Relaxed structures from a DFT study of the asymmetric 45.0° tilt grain boundary about [110], (-2 2 7)/(-5 5 3) in CsCl-type RuAl

They can include metastable forms and reference structures, such as a clean host or a free molecule. Learned potentials proposed many of the starting structures, and made any amorphous part.

A form of the boundary (244 Al and 244 Ru atoms), relaxed in r2SCAN:
488
Lattice="8.4373 0 0.0018 2.1093 16.0635 0.0081 -2.1196 2.2991 48.3721" pbc="T T T"
Ru 3.164 8.03 0.002
Al 1.055 3.526 0.191
Al 5.273 3.526 0.191
Ru 5.274 15.077 0.393
Ru 9.492 15.076 0.394
Al 3.164 10.565 0.592
Al 7.383 10.566 0.592
Ru 1.055 6.061 0.785
Ru 5.273 6.061 0.784
Al 3.164 1.553 0.98
Al 7.383 1.551 0.977
Ru 3.164 13.096 1.185
Ru 7.382 13.097 1.188
Al 5.273 8.592 1.38
Al 9.492 8.593 1.38
Ru 3.164 4.086 1.568
Ru 7.383 4.084 1.571
Al 3.165 15.634 1.771
Al 7.383 15.634 1.772
Ru 5.275 11.123 1.977
Ru 9.491 11.123 1.977
Al 3.165 6.621 2.167
Al 7.382 6.626 2.158
Ru 1.053 2.11 2.356
Ru 5.276 2.111 2.355
Al 5.274 13.663 2.557
Al 9.493 13.662 2.56
Ru 3.164 9.157 2.761
Ru 7.383 9.158 2.759
Al 1.057 4.651 2.946
Al 5.272 4.651 2.946
Ru 5.274 16.199 3.144
Ru 9.493 16.201 3.141
Al 3.162 11.684 3.355
Al 7.386 11.68 3.363
Ru 1.055 7.189 3.547
Ru 5.273 7.187 3.547
Al 3.164 2.678 3.726
Al 7.384 2.674 3.739
Ru 3.167 14.219 3.938
Ru 7.381 14.219 3.938
Al 5.276 9.714 4.152
Al 9.49 9.719 4.153
Ru 3.165 5.213 4.331
Ru 7.383 5.222 4.312
Al 1.049 0.706 4.518
Al 5.281 0.706 4.517
Ru 5.274 12.253 4.728
Ru 9.493 12.257 4.733
Al 3.164 7.755 4.93
Al 7.383 7.758 4.925
Ru 1.061 3.245 5.11
Ru 5.268 3.245 5.11
Al 5.274 14.791 5.315
Al 9.493 14.797 5.307
Ru 3.166 10.278 5.529
Ru 7.381 10.272 5.548
Al 1.057 5.785 5.71
Al 5.272 5.785 5.712
Ru 3.165 1.267 5.886
Ru 7.384 1.27 5.911
Al 3.169 12.806 6.118
Al 7.381 12.802 6.12
Ru 1.05 8.319 6.336
Ru 5.279 8.318 6.337
Al 7.383 3.837 6.439
Al 3.165 3.794 6.494
Ru 3.159 15.365 6.67
Ru 7.39 15.364 6.67
Al 5.271 10.851 6.908
Al 9.496 10.854 6.907
Ru 3.164 6.363 7.085
Ru 7.384 6.36 7.077
Al 1.077 1.816 7.281
Al 5.254 1.816 7.281
Ru 5.276 13.381 7.474
Ru 9.493 13.387 7.465
Al 3.164 8.874 7.722
Al 7.384 8.834 7.775
Ru 1.047 4.361 7.857
Ru 5.282 4.359 7.859
Al 5.275 15.935 8.049
Al 9.494 15.917 8.095
Ru 3.165 11.387 8.309
Ru 7.383 11.374 8.313
Al 1.036 6.893 8.498
Al 5.293 6.888 8.496
Ru 7.384 2.454 8.571
Ru 3.166 2.37 8.686
Al 3.129 13.976 8.773
Al 7.423 13.973 8.775
Al 3.163 4.884 9.126
Ru 1.057 9.45 9.1
Ru 5.273 9.437 9.101
Al 7.383 4.963 9.169
Ru 3.167 16.464 9.476
Ru 7.384 16.462 9.478
Al 5.273 11.89 9.685
Al 9.494 11.933 9.665
Ru 3.165 7.37 9.89
Ru 7.381 7.354 9.989
Al 1.037 2.852 10.051
Al 5.296 2.852 10.056
Ru 5.275 14.4 10.127
Ru 9.495 14.454 10.334
Al 7.385 1.269 10.622
Ru 1.215 5.282 10.635
Ru 5.113 5.283 10.634
Al 3.161 10.009 10.584
Al 7.387 9.98 10.608
Al 3.167 0.894 10.868
Ru 3.161 12.61 10.887
Ru 7.388 12.593 10.884
Al 1.087 8.132 11.129
Al 5.241 8.124 11.136
Ru 3.165 3.46 11.36
Ru 7.387 3.813 11.397
Al 3.381 14.986 11.514
Al 7.174 14.975 11.512
Ru 1.06 10.694 12.083
Ru 5.272 10.69 12.083
Ru 3.171 5.869 12.219
Ru 0.983 1.359 12.382
Ru 5.35 1.355 12.384
Al 9.494 15.777 12.457
Al 6.066 6.147 12.57
Al 0.31 6.163 12.591
Ru 3.162 8.212 12.646
Ru 7.389 8.19 12.737
Ru 5.272 13.635 13
Al 3.202 12.11 13.129
Al 7.349 12.123 13.134
Ru 9.497 13.494 13.19
Al 3.167 2.338 13.419
Al 7.385 2.494 13.413
Ru 1.195 4.014 13.421
Ru 5.138 4.016 13.409
Al 1.06 8.906 13.859
Al 5.273 8.9 13.858
Al 3.151 15.022 14.134
Al 7.4 15.027 14.133
Ru 3.172 10.113 14.39
Ru 7.379 10.145 14.414
Ru 5.275 16.289 14.491
Al 7.391 5.118 14.579
Al 3.168 5.214 14.59
Ru 9.495 16.413 14.684
Al 5.275 11.549 14.842
Ru 1.047 6.643 14.907
Ru 5.292 6.636 14.892
Al 1.059 11.508 14.882
Al 1.092 1.704 15.138
Al 5.243 1.704 15.138
Ru 3.167 12.885 15.435
Ru 7.386 12.899 15.441
Al 3.172 7.97 15.689
Al 7.384 7.966 15.67
Ru 7.386 3.039 15.801
Ru 3.168 3.057 15.755
Al 5.274 14.226 15.969
Al 9.497 14.217 15.97
Al 1.067 4.442 16.316
Al 5.269 4.442 16.316
Ru 1.058 9.345 16.286
Ru 5.277 9.357 16.28
Ru 3.17 15.601 16.58
Ru 7.382 15.605 16.582
Al 3.165 10.719 16.869
Al 7.389 10.724 16.872
Ru 3.169 5.8 16.956
Ru 7.386 5.798 16.951
Al 3.166 0.879 17.09
Al 7.387 0.881 17.205
Ru 1.058 12.085 17.393
Ru 5.276 12.083 17.378
Al 1.053 7.145 17.546
Al 5.282 7.151 17.538
Ru 1.061 2.271 17.693
Ru 5.274 2.271 17.693
Al 3.173 13.431 17.971
Al 7.38 13.432 17.973
Ru 3.168 8.513 18.194
Ru 7.385 8.516 18.19
Al 3.168 3.613 18.317
Al 7.386 3.621 18.336
Ru 1.057 14.782 18.54
Ru 5.276 14.805 18.535
Al 1.058 9.901 18.776
Al 5.276 9.903 18.774
Ru 1.06 4.977 18.895
Ru 5.274 4.979 18.893
Al 3.16 16.16 19.104
Al 7.392 16.16 19.106
Ru 3.167 11.255 19.363
Ru 7.385 11.256 19.363
Al 3.167 6.322 19.504
Al 7.386 6.318 19.499
Ru 3.167 1.435 19.671
Ru 7.385 1.445 19.71
Al 1.057 12.612 19.916
Al 5.276 12.616 19.905
Ru 1.055 7.697 20.097
Ru 5.278 7.698 20.095
Al 1.061 2.798 20.251
Al 5.272 2.799 20.251
Ru 3.169 13.977 20.497
Ru 7.382 13.977 20.498
Al 3.167 9.063 20.704
Al 7.384 9.065 20.703
Ru 3.166 4.149 20.863
Ru 7.385 4.15 20.871
Al 1.057 15.328 21.066
Al 5.276 15.335 21.071
Ru 1.057 10.428 21.29
Ru 5.275 10.431 21.288
Al 1.056 5.51 21.435
Al 5.275 5.51 21.434
Ru 3.165 16.685 21.647
Ru 7.385 16.687 21.648
Al 3.165 11.794 21.875
Al 7.384 11.794 21.875
Ru 3.166 6.871 22.034
Ru 7.384 6.872 22.033
Al 3.165 1.973 22.218
Al 7.384 1.978 22.239
Ru 1.056 13.152 22.443
Ru 5.274 13.153 22.44
Al 1.056 8.237 22.623
Al 5.274 8.238 22.622
Ru 1.058 3.334 22.806
Ru 5.272 3.334 22.806
Al 3.166 14.511 23.03
Al 7.382 14.512 23.03
Ru 3.165 9.604 23.222
Ru 7.383 9.603 23.222
Al 3.164 4.693 23.398
Al 7.383 4.693 23.4
Ru 1.055 15.865 23.602
Ru 5.274 15.871 23.609
Al 1.055 10.973 23.81
Al 5.274 10.973 23.81
Ru 1.055 6.054 23.973
Ru 5.273 6.055 23.973
Al 1.052 1.161 24.177
Al 5.277 1.161 24.186
Ru 3.164 12.331 24.399
Ru 7.383 12.332 24.398
Al 3.164 7.413 24.561
Al 7.382 7.412 24.561
Ru 3.164 2.515 24.763
Ru 7.382 2.521 24.769
Al 1.055 13.693 24.972
Al 5.273 13.693 24.973
Ru 1.054 8.783 25.149
Ru 5.273 8.782 25.149
Al 1.055 3.874 25.341
Al 5.272 3.875 25.341
Ru 3.165 15.052 25.566
Ru 7.38 15.052 25.565
Al 3.163 10.147 25.749
Al 7.381 10.149 25.748
Ru 3.163 5.233 25.931
Ru 7.382 5.234 25.929
Al 1.053 16.408 26.132
Al 5.272 16.413 26.153
Ru 1.054 11.514 26.338
Ru 5.272 11.515 26.337
Al 1.053 6.592 26.496
Al 5.272 6.591 26.497
Ru 1.052 1.699 26.723
Ru 5.273 1.7 26.724
Al 3.163 12.876 26.937
Al 7.381 12.876 26.937
Ru 3.163 7.955 27.083
Ru 7.381 7.958 27.082
Al 3.162 3.051 27.3
Al 7.381 3.057 27.305
Ru 1.053 14.236 27.5
Ru 5.272 14.237 27.508
Al 1.053 9.321 27.668
Al 5.271 9.323 27.668
Ru 1.055 4.409 27.873
Ru 5.269 4.409 27.874
Al 3.166 15.587 28.121
Al 7.376 15.588 28.12
Ru 3.16 10.688 28.276
Ru 7.382 10.689 28.274
Al 3.162 5.769 28.466
Al 7.38 5.774 28.455
Ru 1.052 16.941 28.662
Ru 5.271 16.951 28.7
Al 1.052 12.068 28.873
Al 5.271 12.064 28.868
Ru 1.053 7.13 29.008
Ru 5.271 7.131 29.009
Al 1.046 2.226 29.265
Al 5.277 2.226 29.267
Ru 3.163 13.407 29.478
Ru 7.377 13.409 29.477
Al 3.162 8.483 29.597
Al 7.379 8.484 29.595
Ru 3.162 3.581 29.837
Ru 7.38 3.604 29.831
Al 1.052 14.764 30.035
Al 5.27 14.773 30.055
Ru 1.053 9.87 30.181
Ru 5.269 9.873 30.177
Al 1.058 4.953 30.398
Al 5.265 4.955 30.401
Ru 3.164 16.115 30.678
Ru 7.377 16.115 30.678
Al 3.155 11.235 30.833
Al 7.384 11.24 30.825
Ru 3.162 6.302 30.993
Ru 7.379 6.301 30.978
Al 1.051 17.505 31.166
Al 5.271 17.507 31.282
Ru 1.052 12.588 31.42
Ru 5.268 12.585 31.416
Al 1.049 7.662 31.499
Al 5.273 7.667 31.502
Ru 1.055 2.781 31.789
Ru 5.268 2.785 31.792
Ru 3.161 9.029 32.092
Ru 7.379 9.041 32.086
Al 3.168 13.944 32.056
Al 7.371 13.944 32.055
Al -1.059 4.169 32.401
Al 3.163 4.16 32.402
Ru 1.051 15.347 32.57
Ru 5.27 15.328 32.616
Al 1.054 10.42 32.702
Al 5.266 10.416 32.682
Ru 1.052 5.487 32.931
Ru 5.271 5.501 32.937
Al 3.195 16.682 33.233
Al 7.346 16.682 33.233
Al 3.163 6.836 33.529
Al 7.379 6.878 33.489
Ru 3.146 11.75 33.479
Ru 7.39 11.743 33.465
Ru -1.058 1.972 33.687
Al 5.27 13.172 33.781
Al 1.047 13.268 33.793
Ru 3.162 2.097 33.88
Ru 1.058 8.241 33.958
Ru 5.265 8.273 33.981
Al 1.037 3.359 34.238
Al 5.286 3.364 34.238
Al 3.165 9.486 34.514
Al 7.377 9.479 34.513
Ru 3.299 14.37 34.963
Ru 7.242 14.372 34.95
Al 1.052 15.891 34.958
Al 5.27 16.048 34.953
Ru -1.059 4.892 35.181
Al 1.089 6.263 35.237
Al 5.236 6.276 35.242
Ru 3.166 4.751 35.371
Ru 1.048 10.195 35.635
Ru 5.275 10.174 35.726
Al 2.371 12.239 35.801
Al 8.128 12.223 35.78
Al -1.057 2.609 35.915
Ru 3.087 17.03 35.987
Ru 7.455 17.027 35.989
Ru 5.267 12.517 36.153
Ru 3.165 7.696 36.289
Ru 7.378 7.691 36.289
Al 1.264 3.411 36.859
Al 5.056 3.399 36.857
Ru 1.051 14.573 36.974
Ru 5.273 14.925 37.011
Al 3.196 10.262 37.236
Al 7.351 10.254 37.243
Ru 1.05 5.793 37.487
Ru 5.277 5.776 37.484
Al 5.27 17.492 37.503
Ru 3.325 13.103 37.738
Ru 7.223 13.104 37.736
Al 1.052 17.117 37.749
Al 1.05 8.406 37.763
Al 5.276 8.377 37.788
Ru -1.058 3.932 38.037
Ru 3.162 3.986 38.244
Al 3.142 15.534 38.316
Al 7.401 15.533 38.321
Ru 1.056 11.031 38.382
Ru 5.273 11.015 38.482
Al -1.056 6.453 38.706
Al 3.165 6.496 38.687
Ru 1.054 1.924 38.893
Ru 5.271 1.922 38.895
Al 1.054 13.423 39.203
Al 5.275 13.502 39.245
Ru 3.165 8.948 39.27
Ru 7.38 8.936 39.271
Al 1.015 4.413 39.596
Al 5.309 4.41 39.599
Ru 5.271 16.016 39.685
Ru 1.054 15.932 39.8
Al 3.145 11.498 39.876
Al 7.401 11.493 39.873
Ru 1.054 7.012 40.058
Ru 5.273 6.999 40.063
Al -1.056 2.469 40.276
Al 3.162 2.451 40.323
Ru 3.155 14.027 40.512
Ru 7.391 14.025 40.514
Al 5.274 9.512 40.649
Al 1.053 9.552 40.597
Ru -1.056 4.999 40.906
Ru 3.162 5.005 40.897
Al 3.184 16.57 41.091
Al 7.361 16.57 41.091
Ru 1.053 12.025 41.295
Ru 5.274 12.023 41.286
Al -1.058 7.532 41.464
Al 3.167 7.535 41.464
Ru 1.047 3.021 41.701
Ru 5.278 3.02 41.701
Al 1.055 14.549 41.932
Al 5.273 14.592 41.877
Ru 3.159 10.067 42.035
Ru 7.388 10.067 42.035
Al 1.057 5.583 42.252
Al 5.269 5.58 42.253
Ru 1.054 17.116 42.46
Ru 5.272 17.119 42.485
Al 3.165 12.601 42.659
Al 7.381 12.6 42.661
Ru 1.056 8.114 42.823
Ru 5.271 8.107 42.842
Al -1.056 3.588 43.065
Al 3.163 3.595 43.056
Ru 3.169 15.141 43.262
Ru 7.376 15.14 43.261
Al 1.054 10.628 43.447
Al 5.273 10.631 43.441
Ru -1.055 6.129 43.638
Ru 3.163 6.133 43.643
Al 3.157 17.68 43.854
Al 7.388 17.68 43.854
Ru 5.273 13.173 44.04
Ru 1.054 13.164 44.059
Al -1.052 8.667 44.218
Al 3.161 8.672 44.22
Ru 1.056 4.167 44.434
Ru 5.27 4.166 44.434
Al 1.054 15.712 44.632
Al 5.273 15.707 44.645
Ru 3.165 11.199 44.824
Ru 7.382 11.197 44.824
Al 1.051 6.705 45.008
Al 5.276 6.702 45.017
Ru -1.055 2.185 45.231
Ru 3.163 2.186 45.227
Al 3.166 13.735 45.426
Al 7.38 13.735 45.425
Ru 1.055 9.228 45.612
Ru 5.273 9.229 45.61
Al -1.055 4.724 45.812
Al 3.164 4.723 45.815
Ru 3.161 16.275 46.016
Ru 7.384 16.275 46.016
Al 1.055 11.76 46.213
Al 5.273 11.765 46.204
Ru -1.054 7.263 46.395
Ru 3.163 7.263 46.395
Al 1.055 2.751 46.6
Al 5.272 2.752 46.601
Ru 1.054 14.301 46.8
Ru 5.273 14.3 46.804
Al -1.055 9.793 46.991
Al 3.164 9.794 46.991
Ru 1.055 5.289 47.183
Ru 5.273 5.289 47.186
Al 1.055 16.835 47.395
Al 5.273 16.833 47.391
Ru 3.165 12.325 47.587
Ru 7.382 12.325 47.586
Al 1.054 7.82 47.779
Al 5.274 7.82 47.779
Ru -1.054 3.31 47.978
Ru 3.163 3.309 47.978
Al 3.164 14.86 48.18
Al 7.382 14.859 48.18
Ru 5.274 10.355 48.369
